Relaxed structures from a DFT study of Hf in place of Al at the 180° domain wall on (11-20) in wurtzite AlN

They can include metastable forms and reference structures, such as a clean host or a free molecule. Learned potentials proposed many of the starting structures, and made any amorphous part.

The defect with the wall at one place (Al119HfN120, charge +1), relaxed in r2SCAN+rVV10:
240
Lattice="9.9454 0 0 0 10.7515 0 -0.0003 2.6871 23.3518" pbc="T T T"
N 2.796 2.966 0.815
Al 4.711 2.978 0.819
N 7.769 2.967 0.814
Al 9.683 2.978 0.818
N 0.31 4.739 0.815
Al 2.225 4.728 0.82
N 5.282 4.74 0.816
Al 7.196 4.729 0.819
N 2.796 8.342 0.816
N 7.768 8.342 0.816
Al 4.711 8.353 0.82
Al 9.683 8.353 0.819
N 0.31 10.114 0.81
Al 2.225 10.104 0.817
N 5.282 10.115 0.815
Al 7.196 10.104 0.817
N 2.809 0.274 2.342
Al 4.698 0.272 2.336
N 7.781 0.274 2.342
Al 9.67 0.272 2.329
N 0.322 2.056 2.343
Al 2.212 2.058 2.337
N 5.294 2.057 2.345
Al 7.184 2.059 2.335
N 2.808 5.649 2.345
Al 4.698 5.647 2.338
N 7.781 5.65 2.345
Al 9.671 5.647 2.335
N 0.323 7.43 2.342
Al 2.212 7.433 2.337
N 5.294 7.432 2.346
Al 7.184 7.434 2.337
N 2.805 2.957 3.893
Al 4.701 2.958 3.89
N 7.778 2.958 3.891
Al 9.675 2.958 3.886
N 0.319 4.747 3.89
Al 2.216 4.748 3.89
N 5.291 4.749 3.894
Al 7.188 4.748 3.889
N 2.806 8.332 3.893
Al 4.702 8.333 3.891
N 7.778 8.333 3.892
Al 9.675 8.332 3.884
N 0.32 10.122 3.878
Al 2.217 10.123 3.885
N 5.291 10.124 3.892
Al 7.187 10.123 3.884
N 0.319 2.058 5.44
Al 2.218 2.061 5.437
N 5.291 2.061 5.446
Al 7.188 2.062 5.433
N 2.806 5.644 5.445
Al 4.703 5.644 5.439
N 7.778 5.645 5.443
Al 9.675 5.642 5.432
N 0.32 7.432 5.435
Al 2.218 7.435 5.435
N 5.292 7.436 5.446
Al 7.19 7.436 5.435
N 2.809 11.023 5.438
Al 4.705 11.022 5.436
N 7.777 11.023 5.437
Al 9.674 11.021 5.411
N 2.801 2.954 7
Al 4.698 2.959 6.986
N 7.779 2.956 6.991
Al 9.675 2.957 6.976
N 0.319 4.742 6.988
Al 2.216 4.746 6.987
N 5.29 4.749 6.998
Al 7.186 4.748 6.982
N 2.806 8.333 6.995
Al 4.702 8.333 6.987
N 7.78 8.334 6.993
Al 9.678 8.331 6.97
N 0.325 10.123 6.955
Al 2.222 10.123 6.973
N 5.291 10.125 6.998
Al 7.185 10.121 6.973
N 5.291 2.059 8.545
Al 7.175 2.062 8.529
N 2.81 5.643 8.546
Al 4.697 5.649 8.544
Al 9.67 5.646 8.522
N 7.779 5.651 8.537
N 0.33 7.414 8.515
Al 2.22 7.425 8.536
N 5.294 7.436 8.547
Al 7.181 7.432 8.532
N 2.818 11.027 8.538
Al 4.711 11.026 8.544
N 7.782 11.027 8.533
Al 9.663 11.026 8.466
N 0.317 2.058 8.557
Al 2.217 2.064 8.551
N 0.325 10.044 9.943
Al 9.647 3.042 10.031
Al 9.676 8.286 10.032
Al 2.264 10.081 10.028
Al 7.213 10.093 10.046
N 2.803 2.962 10.091
Al 4.721 2.984 10.067
N 7.739 2.983 10.058
Al 2.228 4.734 10.075
N 0.31 4.774 10.068
N 5.275 4.752 10.084
Al 7.182 4.754 10.062
N 2.809 8.329 10.077
Al 4.728 8.346 10.078
N 7.771 8.329 10.074
N 5.307 10.124 10.094
N 4.848 2.048 11.714
Al 2.925 2.056 11.724
Al 7.808 2.126 11.714
N 9.74 2.228 11.718
Al 0.409 5.672 11.721
N 2.322 5.653 11.718
Al 5.382 5.665 11.724
N 7.301 5.654 11.714
Al 2.901 7.413 11.72
N 4.814 7.431 11.719
Al 7.865 7.419 11.723
N 9.788 7.448 11.718
Hf 0.245 11.031 11.705
N 2.324 11.022 11.702
Al 5.426 11.039 11.722
N 7.433 11.026 11.707
N 2.32 2.959 13.249
N 4.825 10.129 13.244
Al 0.432 3.022 13.287
Al 5.387 2.971 13.265
N 7.274 2.978 13.268
Al 2.91 4.756 13.251
N 4.797 4.752 13.252
Al 7.879 4.766 13.258
N 9.771 4.783 13.268
Al 0.429 8.276 13.293
N 2.318 8.335 13.253
Al 5.388 8.321 13.255
N 7.275 8.318 13.259
Al 2.928 10.112 13.263
Al 7.831 10.091 13.32
N 9.727 10.039 13.403
Al 2.905 2.064 14.816
N 4.797 2.065 14.806
Al 7.874 2.067 14.816
N 9.779 2.059 14.797
Al 0.422 5.644 14.835
N 2.318 5.642 14.806
Al 5.387 5.646 14.815
N 7.283 5.644 14.811
Al 2.907 7.433 14.82
N 4.8 7.439 14.807
Al 7.874 7.427 14.826
N 9.771 7.419 14.835
N 2.321 11.016 14.802
Al 5.382 11.029 14.826
N 7.275 11.03 14.826
Al 0.427 11.02 14.884
Al 0.416 2.956 16.373
N 2.312 2.955 16.356
Al 5.39 2.959 16.366
N 7.288 2.956 16.359
Al 2.905 4.747 16.365
N 4.801 4.748 16.357
Al 7.874 4.748 16.367
N 9.772 4.741 16.365
Al 0.415 8.33 16.381
N 2.312 8.333 16.358
Al 5.389 8.332 16.366
N 7.287 8.335 16.36
Al 2.905 10.121 16.372
N 4.799 10.124 16.36
Al 7.873 10.125 16.383
N 9.771 10.122 16.397
Al 2.904 2.061 17.916
N 4.8 2.061 17.908
Al 7.874 2.061 17.919
Al 0.416 5.642 17.921
N 2.314 5.644 17.908
Al 5.389 5.645 17.915
N 7.286 5.645 17.909
Al 2.903 7.435 17.917
N 4.8 7.436 17.908
Al 7.875 7.435 17.92
N 9.772 7.432 17.918
Al 0.419 11.021 17.941
N 2.315 11.022 17.912
Al 5.387 11.021 17.92
N 7.283 11.023 17.918
N 9.772 12.809 17.913
Al 0.417 2.958 19.466
N 2.314 2.957 19.459
Al 5.39 2.958 19.463
N 7.287 2.958 19.461
Al 2.904 4.748 19.463
N 4.801 4.748 19.459
Al 7.876 4.748 19.464
N 9.773 4.747 19.463
Al 0.417 8.331 19.469
N 2.314 8.332 19.46
Al 5.39 8.333 19.463
N 7.287 8.333 19.462
Al 2.905 10.122 19.466
N 4.8 10.123 19.462
Al 7.875 10.123 19.47
N 9.772 10.121 19.474
Al 0.421 5.647 21.017
N 2.311 5.649 21.008
Al 5.394 5.647 21.015
N 7.283 5.649 21.008
Al 2.908 7.433 21.016
N 4.797 7.431 21.008
Al 7.88 7.433 21.017
N 9.77 7.43 21.012
Al 0.422 11.023 21.024
N 2.312 11.025 21.01
Al 5.394 11.023 21.017
N 7.283 11.026 21.012
Al 2.908 12.809 21.015
N 4.797 12.807 21.007
Al 7.88 12.809 21.017
N 9.77 12.807 21.008
Al 0.409 2.977 22.532
N 2.324 2.966 22.536
Al 5.381 2.977 22.533
N 7.295 2.966 22.537
Al 2.896 4.728 22.533
N 4.81 4.739 22.537
Al 7.867 4.728 22.533
N 9.782 4.738 22.538
N 2.324 8.341 22.538
N 7.295 8.341 22.538
Al 0.409 8.352 22.536
Al 5.381 8.352 22.534
Al 2.896 10.103 22.535
N 4.81 10.114 22.538
Al 7.867 10.103 22.536
N 9.782 10.113 22.541

The defect with the wall at one place (Al119HfN120, charge +1), relaxed in r2SCAN+rVV10:
240
Lattice="9.9454 0 0 0 10.7515 0 -0.0003 2.6871 23.3518" pbc="T T T"
N 2.805 2.966 0.817
Al 4.719 2.977 0.821
N 7.776 2.966 0.817
Al 9.691 2.977 0.82
N 0.318 4.738 0.818
Al 2.233 4.728 0.822
N 5.29 4.74 0.818
Al 7.204 4.729 0.822
N 2.805 8.342 0.818
N 7.776 8.342 0.819
Al 4.719 8.353 0.821
Al 9.691 8.353 0.822
N 0.318 10.114 0.813
Al 2.233 10.104 0.819
N 5.29 10.115 0.816
Al 7.204 10.104 0.82
N 2.817 0.275 2.343
Al 4.706 0.272 2.337
N 7.788 0.274 2.345
Al 9.678 0.272 2.331
N 0.33 2.056 2.345
Al 2.22 2.058 2.338
N 5.303 2.057 2.347
Al 7.192 2.058 2.339
N 2.817 5.65 2.347
Al 4.706 5.647 2.34
N 7.789 5.649 2.348
Al 9.678 5.647 2.338
N 0.33 7.43 2.345
Al 2.22 7.433 2.338
N 5.302 7.432 2.348
Al 7.192 7.433 2.339
N 2.813 2.958 3.894
Al 4.71 2.958 3.892
N 7.785 2.957 3.896
Al 9.682 2.959 3.889
N 0.327 4.747 3.892
Al 2.224 4.748 3.891
N 5.299 4.749 3.896
Al 7.196 4.748 3.892
N 2.813 8.333 3.894
Al 4.71 8.333 3.892
N 7.785 8.333 3.895
Al 9.682 8.332 3.886
N 0.327 10.122 3.881
Al 2.224 10.123 3.885
N 5.299 10.124 3.893
Al 7.195 10.123 3.889
N 0.327 2.058 5.442
Al 2.226 2.061 5.436
N 5.3 2.061 5.447
Al 7.196 2.062 5.438
N 2.814 5.646 5.446
Al 4.711 5.645 5.44
N 7.786 5.644 5.447
Al 9.683 5.642 5.434
N 0.328 7.432 5.438
Al 2.225 7.436 5.436
N 5.3 7.436 5.447
Al 7.197 7.435 5.438
N 2.817 11.023 5.437
Al 4.713 11.022 5.435
N 7.785 11.022 5.444
Al 9.681 11.022 5.414
N 2.811 2.957 6.996
Al 4.71 2.959 6.988
N 7.788 2.955 6.999
Al 9.684 2.956 6.981
N 0.328 4.741 6.99
Al 2.226 4.748 6.988
N 5.299 4.748 6.998
Al 7.195 4.748 6.99
N 2.813 8.336 6.995
Al 4.71 8.333 6.989
N 7.787 8.333 6.997
Al 9.684 8.33 6.974
N 0.329 10.123 6.958
Al 2.227 10.126 6.972
N 5.301 10.124 6.996
Al 7.194 10.121 6.983
Al 2.226 2.067 8.539
N 5.302 2.066 8.55
Al 7.195 2.064 8.539
N 2.817 5.644 8.545
Al 4.712 5.646 8.54
N 7.782 5.642 8.549
Al 9.677 5.644 8.52
N 0.328 7.419 8.521
Al 2.226 7.428 8.53
N 5.3 7.44 8.548
Al 7.192 7.433 8.535
N 2.825 11.03 8.53
Al 4.718 11.03 8.529
Al 9.673 11.02 8.472
N 0.321 2.059 8.558
N 7.779 11.017 8.554
N 0.372 10.039 9.953
Al 2.269 10.092 10.036
N 2.826 2.978 10.088
Al 4.713 2.971 10.09
N 7.78 2.959 10.106
Al 9.668 3.022 10.068
N 0.328 4.783 10.087
Al 2.221 4.766 10.097
N 5.303 4.752 10.104
Al 7.189 4.757 10.104
N 2.825 8.319 10.097
Al 4.712 8.322 10.101
N 7.782 8.335 10.102
Al 9.67 8.276 10.062
N 5.275 10.129 10.111
Al 7.171 10.112 10.092
N 5.251 2.049 11.641
Al 2.292 2.125 11.641
Al 7.174 2.057 11.631
N 0.359 2.228 11.637
N 2.799 5.654 11.641
Al 4.718 5.665 11.631
N 7.778 5.653 11.637
Al 9.69 5.672 11.634
N 0.312 7.448 11.637
Al 2.235 7.419 11.632
N 5.286 7.431 11.636
Al 7.198 7.413 11.635
N 2.669 11.027 11.648
Al 4.674 11.039 11.633
N 7.774 11.022 11.653
Hf 9.853 11.032 11.65
Al 0.453 3.042 13.324
N 2.36 2.982 13.297
Al 5.379 2.983 13.288
N 7.297 2.963 13.264
Al 7.872 4.734 13.28
Al 2.917 4.753 13.293
N 4.825 4.751 13.271
N 9.79 4.774 13.286
Al 0.423 8.287 13.323
N 2.328 8.329 13.281
Al 5.373 8.347 13.277
N 7.292 8.33 13.278
Al 2.888 10.093 13.308
N 4.794 10.124 13.261
Al 7.835 10.081 13.327
N 9.774 10.045 13.411
Al 2.924 2.062 14.826
N 4.809 2.059 14.81
Al 7.883 2.064 14.804
N 9.783 2.058 14.798
Al 0.43 5.646 14.833
Al 5.403 5.648 14.81
N 7.29 5.643 14.809
N 2.321 5.651 14.817
Al 2.919 7.432 14.822
N 4.806 7.436 14.807
Al 7.88 7.425 14.819
N 9.77 7.415 14.839
N 2.318 11.026 14.822
Al 5.389 11.026 14.811
N 7.282 11.027 14.817
Al 0.436 11.027 14.889
Al 0.425 2.957 16.378
N 2.321 2.956 16.364
Al 5.402 2.959 16.369
N 7.299 2.954 16.355
Al 2.914 4.747 16.372
N 4.811 4.748 16.356
Al 7.883 4.746 16.368
N 9.781 4.742 16.367
Al 0.422 8.331 16.385
N 2.32 8.334 16.362
Al 5.398 8.332 16.368
N 7.294 8.332 16.36
Al 2.915 10.121 16.381
N 4.809 10.125 16.356
Al 7.878 10.123 16.382
N 9.775 10.123 16.399
Al 2.912 2.062 17.922
N 4.809 2.061 17.909
Al 0.425 5.642 17.923
N 2.322 5.645 17.912
Al 5.397 5.644 17.916
N 7.294 5.644 17.909
Al 2.91 7.436 17.92
N 4.808 7.436 17.909
Al 7.882 7.434 17.92
N 9.78 7.431 17.92
Al 0.425 11.02 17.943
N 2.323 11.022 17.918
Al 5.395 11.021 17.919
N 7.291 11.022 17.916
Al 7.882 12.812 17.918
N 9.78 12.809 17.915
Al 0.425 2.958 19.468
N 2.322 2.957 19.463
Al 5.399 2.958 19.464
N 7.295 2.957 19.461
Al 2.912 4.748 19.466
N 4.809 4.748 19.46
Al 7.884 4.747 19.465
N 9.781 4.747 19.465
Al 0.425 8.331 19.472
N 2.322 8.332 19.464
Al 5.398 8.332 19.465
N 7.294 8.332 19.463
Al 2.913 10.122 19.47
N 4.809 10.123 19.462
Al 7.883 10.122 19.47
N 9.78 10.121 19.476
Al 0.429 5.646 21.02
N 2.319 5.649 21.01
Al 5.402 5.647 21.017
N 7.292 5.649 21.009
Al 2.916 7.433 21.019
N 4.805 7.431 21.009
Al 7.888 7.433 21.019
N 9.777 7.429 21.014
Al 0.43 11.023 21.026
N 2.319 11.025 21.013
Al 5.402 11.023 21.018
N 7.291 11.025 21.012
Al 2.916 12.809 21.018
N 4.806 12.807 21.009
Al 7.888 12.809 21.017
N 9.778 12.806 21.011
Al 0.417 2.977 22.535
N 2.332 2.966 22.539
Al 5.389 2.977 22.535
N 7.304 2.966 22.539
Al 2.904 4.728 22.536
N 4.818 4.739 22.539
Al 7.875 4.728 22.535
N 9.79 4.738 22.54
N 2.331 8.341 22.54
N 7.303 8.341 22.54
Al 0.417 8.351 22.538
Al 5.389 8.352 22.536
Al 2.904 10.103 22.538
N 4.818 10.114 22.54
Al 7.875 10.103 22.538
N 9.789 10.113 22.543

The defect with the wall at one place (Al119HfN120, charge +1), relaxed in r2SCAN+rVV10:
240
Lattice="9.9454 0 0 0 10.7515 0 -0.0003 2.6871 23.3518" pbc="T T T"
N 2.804 2.966 0.818
Al 4.719 2.978 0.822
N 7.777 2.966 0.818
Al 9.691 2.977 0.821
N 0.318 4.739 0.818
Al 2.233 4.728 0.822
N 5.291 4.74 0.819
Al 7.205 4.728 0.822
N 2.805 8.342 0.819
N 7.776 8.342 0.818
Al 4.719 8.353 0.823
Al 9.691 8.353 0.821
N 0.318 10.115 0.814
Al 2.233 10.104 0.82
N 5.291 10.116 0.817
Al 7.205 10.104 0.82
N 2.816 0.274 2.345
Al 4.705 0.272 2.338
N 7.788 0.274 2.346
Al 9.677 0.272 2.333
N 0.329 2.056 2.347
Al 2.219 2.058 2.339
N 5.302 2.057 2.349
Al 7.191 2.058 2.34
N 2.816 5.649 2.348
Al 4.705 5.647 2.341
N 7.788 5.649 2.349
Al 9.678 5.647 2.338
N 0.329 7.431 2.346
Al 2.219 7.433 2.339
N 5.302 7.432 2.349
Al 7.191 7.433 2.34
N 2.811 2.957 3.896
Al 4.708 2.958 3.893
N 7.784 2.957 3.897
Al 9.681 2.958 3.89
N 0.325 4.747 3.894
Al 2.222 4.748 3.892
N 5.297 4.749 3.897
Al 7.194 4.748 3.893
N 2.811 8.333 3.895
Al 4.708 8.333 3.893
N 7.784 8.332 3.896
Al 9.681 8.332 3.888
N 0.325 10.123 3.885
Al 2.223 10.123 3.887
N 5.297 10.124 3.895
Al 7.193 10.123 3.89
N 0.324 2.059 5.445
Al 2.223 2.061 5.438
N 5.297 2.061 5.449
Al 7.193 2.062 5.44
N 2.811 5.645 5.447
Al 4.708 5.645 5.441
N 7.784 5.644 5.449
Al 9.681 5.643 5.436
N 0.325 7.433 5.44
Al 2.223 7.436 5.438
N 5.297 7.436 5.449
Al 7.194 7.435 5.439
N 2.812 11.022 5.441
Al 4.709 11.022 5.437
N 7.782 11.022 5.445
Al 9.679 11.022 5.419
N 2.808 2.956 6.998
Al 4.706 2.959 6.99
N 7.783 2.955 7.002
Al 9.679 2.957 6.984
N 0.324 4.743 6.993
Al 2.223 4.748 6.989
N 5.296 4.748 6.999
Al 7.192 4.747 6.991
N 2.809 8.335 6.997
Al 4.707 8.333 6.991
N 7.783 8.334 6.998
Al 9.679 8.33 6.976
N 0.324 10.122 6.967
Al 2.222 10.124 6.977
N 5.296 10.125 6.998
Al 7.19 10.122 6.983
Al 2.221 2.067 8.542
Al 7.19 2.065 8.544
N 2.813 5.645 8.546
Al 4.708 5.645 8.543
N 7.78 5.644 8.55
Al 9.676 5.645 8.526
N 0.324 7.424 8.526
Al 2.223 7.43 8.535
N 5.296 7.438 8.55
Al 7.189 7.433 8.537
N 2.811 11.028 8.535
Al 4.704 11.028 8.532
Al 9.671 11.022 8.481
N 0.316 2.06 8.559
N 5.296 2.063 8.552
N 7.777 11.018 8.555
N 0.361 10.06 9.987
N 2.813 2.97 10.092
Al 4.705 2.97 10.088
N 7.776 2.956 10.112
Al 9.671 3.017 10.069
N 0.323 4.783 10.093
Al 2.222 4.764 10.094
N 5.295 4.755 10.106
Al 7.189 4.759 10.099
N 2.812 8.315 10.102
Al 4.704 8.317 10.098
N 7.776 8.334 10.104
Al 9.67 8.28 10.065
Al 2.268 10.1 10.057
N 5.256 10.127 10.106
Al 7.144 10.107 10.072
Al 2.268 2.119 11.665
N 5.261 2.063 11.659
Al 7.142 2.094 11.665
N 0.37 2.21 11.661
N 2.809 5.649 11.657
Al 4.702 5.647 11.661
N 7.788 5.649 11.656
Al 9.677 5.655 11.66
N 0.322 7.449 11.654
Al 2.219 7.433 11.662
N 5.301 7.434 11.657
Al 7.188 7.431 11.662
N 2.734 11.027 11.661
Al 4.673 11.025 11.663
N 7.699 11.02 11.662
Hf 9.74 11.027 11.67
N 2.808 2.983 13.21
Al 4.717 2.993 13.203
N 7.774 2.966 13.191
Al 9.684 3.042 13.226
Al 2.234 4.749 13.199
N 5.29 4.75 13.19
Al 7.201 4.74 13.191
N 0.316 4.783 13.204
N 2.808 8.32 13.196
Al 4.715 8.332 13.192
N 7.772 8.337 13.195
Al 9.688 8.292 13.224
Al 2.292 10.085 13.247
N 5.239 10.119 13.2
Al 7.144 10.078 13.215
N 0.362 10.039 13.318
Al 7.87 2.033 14.835
N 9.795 2.047 14.817
Al 2.917 2.058 14.849
N 4.828 2.063 14.827
N 7.304 5.646 14.828
N 2.337 5.655 14.837
Al 5.391 5.662 14.84
Al 2.914 7.412 14.849
N 4.828 7.429 14.83
N 2.361 11.04 14.85
N 7.293 11.02 14.821
Al 0.425 5.668 14.859
Al 7.864 7.409 14.851
N 9.778 7.415 14.854
Al 0.456 11.046 14.908
Al 5.373 11.047 14.85
Al 0.432 2.96 16.367
N 2.321 2.962 16.365
Al 5.41 2.962 16.366
N 7.3 2.955 16.356
Al 2.921 4.747 16.368
N 4.81 4.744 16.361
Al 7.89 4.743 16.362
N 9.781 4.739 16.364
Al 0.431 8.334 16.373
N 2.322 8.34 16.36
Al 5.406 8.334 16.367
N 7.294 8.338 16.364
Al 2.929 10.12 16.384
N 4.813 10.12 16.369
Al 7.887 10.121 16.365
N 9.779 10.121 16.385
N 4.813 2.061 17.908
Al 0.428 5.643 17.922
N 2.325 5.645 17.911
Al 5.402 5.645 17.919
N 7.299 5.643 17.907
Al 2.914 7.435 17.921
N 4.811 7.436 17.91
Al 7.888 7.434 17.921
N 9.785 7.434 17.914
Al 0.428 11.021 17.938
N 2.325 11.022 17.918
Al 5.404 11.022 17.925
N 7.3 11.021 17.91
Al 2.916 12.813 17.922
Al 7.889 12.811 17.919
N 9.786 12.81 17.91
Al 0.429 2.958 19.465
N 2.326 2.957 19.463
Al 5.401 2.958 19.464
N 7.298 2.956 19.46
Al 2.915 4.748 19.465
N 4.812 4.748 19.461
Al 7.887 4.747 19.463
N 9.784 4.747 19.463
Al 0.428 8.331 19.468
N 2.325 8.333 19.463
Al 5.401 8.332 19.465
N 7.298 8.332 19.462
Al 2.916 10.123 19.471
N 4.812 10.124 19.464
Al 7.886 10.122 19.466
N 9.783 10.121 19.471
Al 0.431 5.646 21.019
N 2.321 5.649 21.01
Al 5.404 5.647 21.018
N 7.294 5.648 21.009
Al 2.918 7.433 21.019
N 4.807 7.431 21.01
Al 7.89 7.433 21.019
N 9.78 7.43 21.012
Al 0.431 11.023 21.023
N 2.321 11.025 21.013
Al 5.404 11.023 21.02
N 7.294 11.025 21.011
Al 2.918 12.809 21.018
N 4.808 12.807 21.009
Al 7.89 12.809 21.017
N 9.78 12.807 21.009
Al 0.418 2.977 22.534
N 2.333 2.966 22.539
Al 5.391 2.977 22.535
N 7.305 2.965 22.539
Al 2.905 4.728 22.536
N 4.819 4.739 22.54
Al 7.876 4.728 22.535
N 9.791 4.739 22.54
N 2.332 8.341 22.541
N 7.305 8.341 22.54
Al 0.418 8.352 22.537
Al 5.39 8.352 22.537
Al 2.905 10.103 22.538
N 4.819 10.115 22.541
Al 7.876 10.103 22.537
N 9.791 10.114 22.542

The defect with the wall at one place (Al119HfN120, charge +1), relaxed in r2SCAN+rVV10:
240
Lattice="9.9454 0 0 0 10.7515 0 -0.0003 2.6871 23.3518" pbc="T T T"
N 2.805 2.966 0.817
Al 4.719 2.977 0.822
N 7.777 2.966 0.818
Al 9.692 2.977 0.821
N 0.318 4.739 0.818
Al 2.233 4.728 0.822
N 5.291 4.74 0.818
Al 7.205 4.728 0.822
N 2.805 8.342 0.818
N 7.777 8.342 0.819
Al 4.719 8.353 0.822
Al 9.691 8.353 0.822
N 0.318 10.115 0.814
Al 2.233 10.104 0.819
N 5.291 10.116 0.817
Al 7.205 10.104 0.82
N 2.816 0.274 2.345
Al 4.705 0.272 2.338
N 7.788 0.274 2.346
Al 9.677 0.272 2.333
N 0.329 2.056 2.347
Al 2.219 2.058 2.338
N 5.302 2.057 2.349
Al 7.191 2.059 2.34
N 2.816 5.649 2.348
Al 4.705 5.647 2.341
N 7.788 5.649 2.349
Al 9.678 5.647 2.339
N 0.33 7.431 2.346
Al 2.219 7.434 2.339
N 5.302 7.432 2.349
Al 7.191 7.434 2.34
N 2.811 2.958 3.895
Al 4.708 2.959 3.893
N 7.784 2.957 3.897
Al 9.681 2.959 3.89
N 0.325 4.748 3.894
Al 2.222 4.748 3.892
N 5.297 4.749 3.897
Al 7.194 4.748 3.894
N 2.811 8.333 3.895
Al 4.708 8.333 3.893
N 7.784 8.333 3.897
Al 9.681 8.332 3.888
N 0.326 10.123 3.884
Al 2.223 10.123 3.887
N 5.297 10.124 3.895
Al 7.193 10.123 3.89
N 0.324 2.059 5.445
Al 2.223 2.061 5.437
N 5.297 2.061 5.449
Al 7.193 2.062 5.44
N 2.811 5.646 5.447
Al 4.708 5.645 5.441
N 7.784 5.645 5.449
Al 9.681 5.643 5.436
N 0.325 7.433 5.441
Al 2.223 7.436 5.438
N 5.297 7.437 5.449
Al 7.194 7.436 5.44
N 2.813 11.023 5.44
Al 4.709 11.022 5.436
N 7.782 11.022 5.445
Al 9.679 11.022 5.418
N 2.808 2.957 6.997
Al 4.706 2.959 6.99
N 7.783 2.956 7.002
Al 9.679 2.958 6.983
N 0.324 4.743 6.994
Al 2.223 4.748 6.989
N 5.296 4.748 7
Al 7.192 4.748 6.991
N 2.809 8.335 6.998
Al 4.706 8.333 6.991
N 7.783 8.334 6.999
Al 9.679 8.331 6.977
N 0.324 10.123 6.966
Al 2.222 10.125 6.976
N 5.296 10.125 6.997
Al 7.19 10.122 6.983
Al 2.22 2.067 8.541
Al 7.189 2.066 8.544
N 2.812 5.645 8.546
Al 4.708 5.645 8.543
Al 9.676 5.645 8.526
N 0.324 7.424 8.527
Al 2.222 7.43 8.535
Al 7.189 7.434 8.538
N 2.812 11.028 8.534
Al 4.704 11.029 8.531
Al 9.67 11.023 8.479
N 0.316 2.061 8.558
N 5.296 2.064 8.552
N 7.78 5.645 8.55
N 5.296 7.438 8.55
N 7.776 11.018 8.555
N 0.363 10.058 9.982
N 2.812 2.971 10.091
Al 4.704 2.969 10.09
N 7.776 2.959 10.11
Al 9.671 3.017 10.07
N 0.322 4.784 10.094
Al 2.222 4.765 10.096
N 5.295 4.755 10.106
Al 7.189 4.762 10.102
N 2.812 8.315 10.102
Al 4.704 8.316 10.101
N 7.776 8.336 10.104
Al 9.671 8.279 10.068
Al 2.27 10.1 10.056
N 5.256 10.126 10.105
Al 7.144 10.11 10.075
Al 2.271 2.119 11.659
N 5.256 2.066 11.66
Al 7.144 2.097 11.659
N 0.364 2.209 11.66
N 2.804 5.645 11.66
Al 4.704 5.645 11.659
N 7.783 5.647 11.661
Al 9.679 5.654 11.659
Al 2.22 7.435 11.66
N 5.296 7.439 11.661
Al 7.19 7.436 11.659
N 0.316 7.457 11.662
N 2.727 11.021 11.662
Al 4.677 11.022 11.66
N 7.701 11.02 11.662
Hf 9.745 11.022 11.663
N 2.818 2.975 13.226
Al 4.704 2.972 13.234
N 7.783 2.961 13.208
N 0.328 4.779 13.224
Al 2.22 4.763 13.227
N 5.301 4.751 13.211
Al 7.187 4.757 13.222
N 2.818 8.319 13.218
Al 4.703 8.318 13.223
N 7.782 8.338 13.217
N 5.263 10.122 13.215
Al 9.669 3.019 13.255
Al 9.669 8.282 13.26
N 0.372 10.054 13.345
Al 2.268 10.098 13.271
Al 7.145 10.107 13.254
Al 7.205 2.042 14.749
N 0.315 2.054 14.74
N 5.295 2.056 14.745
N 7.775 5.649 14.75
N 5.291 7.429 14.749
N 7.777 11.024 14.748
Al 2.237 2.05 14.752
N 2.809 5.652 14.752
Al 4.722 5.664 14.75
Al 9.688 5.663 14.768
N 0.32 7.413 14.774
Al 2.235 7.41 14.761
Al 7.2 7.41 14.755
N 2.812 11.04 14.765
Al 4.719 11.049 14.763
Al 9.691 11.045 14.818
Al 0.42 2.977 16.399
N 2.332 2.965 16.38
Al 5.395 2.977 16.393
N 7.311 2.96 16.378
Al 2.909 4.728 16.393
N 4.824 4.739 16.378
Al 7.873 4.725 16.395
N 9.789 4.734 16.386
N 2.336 8.346 16.382
Al 5.39 8.35 16.394
N 7.306 8.335 16.381
Al 0.422 8.352 16.406
Al 2.913 10.106 16.405
N 4.828 10.117 16.383
Al 7.866 10.097 16.406
N 9.781 10.112 16.414
Al 0.432 5.645 17.916
N 2.322 5.648 17.91
Al 5.404 5.646 17.913
N 7.294 5.647 17.912
Al 2.918 7.433 17.915
N 4.808 7.431 17.912
Al 7.891 7.431 17.916
N 9.782 7.429 17.917
Al 0.433 11.023 17.933
N 2.323 11.025 17.917
Al 5.404 11.024 17.919
N 7.292 11.025 17.918
Al 2.919 12.811 17.915
N 4.809 12.808 17.91
Al 7.891 12.808 17.915
N 9.782 12.805 17.913
Al 0.429 2.958 19.468
N 2.326 2.956 19.46
Al 5.402 2.958 19.465
N 7.299 2.955 19.46
Al 2.916 4.747 19.465
N 4.812 4.748 19.46
Al 7.888 4.746 19.466
N 9.785 4.748 19.462
Al 0.429 8.332 19.471
N 2.326 8.331 19.461
Al 5.402 8.333 19.466
N 7.299 8.331 19.461
Al 2.916 10.122 19.471
N 4.812 10.124 19.463
Al 7.888 10.121 19.471
N 9.785 10.123 19.471
Al 0.431 5.646 21.018
N 2.322 5.649 21.009
Al 5.404 5.646 21.017
N 7.294 5.648 21.009
Al 2.918 7.433 21.018
N 4.808 7.431 21.01
Al 7.89 7.433 21.018
N 9.78 7.43 21.012
Al 0.432 11.022 21.023
N 2.322 11.025 21.012
Al 5.404 11.022 21.019
N 7.294 11.024 21.012
Al 2.918 12.81 21.017
N 4.808 12.807 21.008
Al 7.89 12.809 21.017
N 9.78 12.807 21.009
Al 0.419 2.977 22.534
N 2.333 2.966 22.538
Al 5.391 2.977 22.535
N 7.305 2.965 22.539
Al 2.905 4.728 22.535
N 4.819 4.739 22.54
Al 7.877 4.728 22.536
N 9.791 4.739 22.54
N 2.333 8.341 22.54
N 7.305 8.34 22.54
Al 0.418 8.352 22.537
Al 5.391 8.352 22.536
Al 2.905 10.103 22.537
N 4.819 10.114 22.541
Al 7.877 10.103 22.538
N 9.791 10.114 22.543
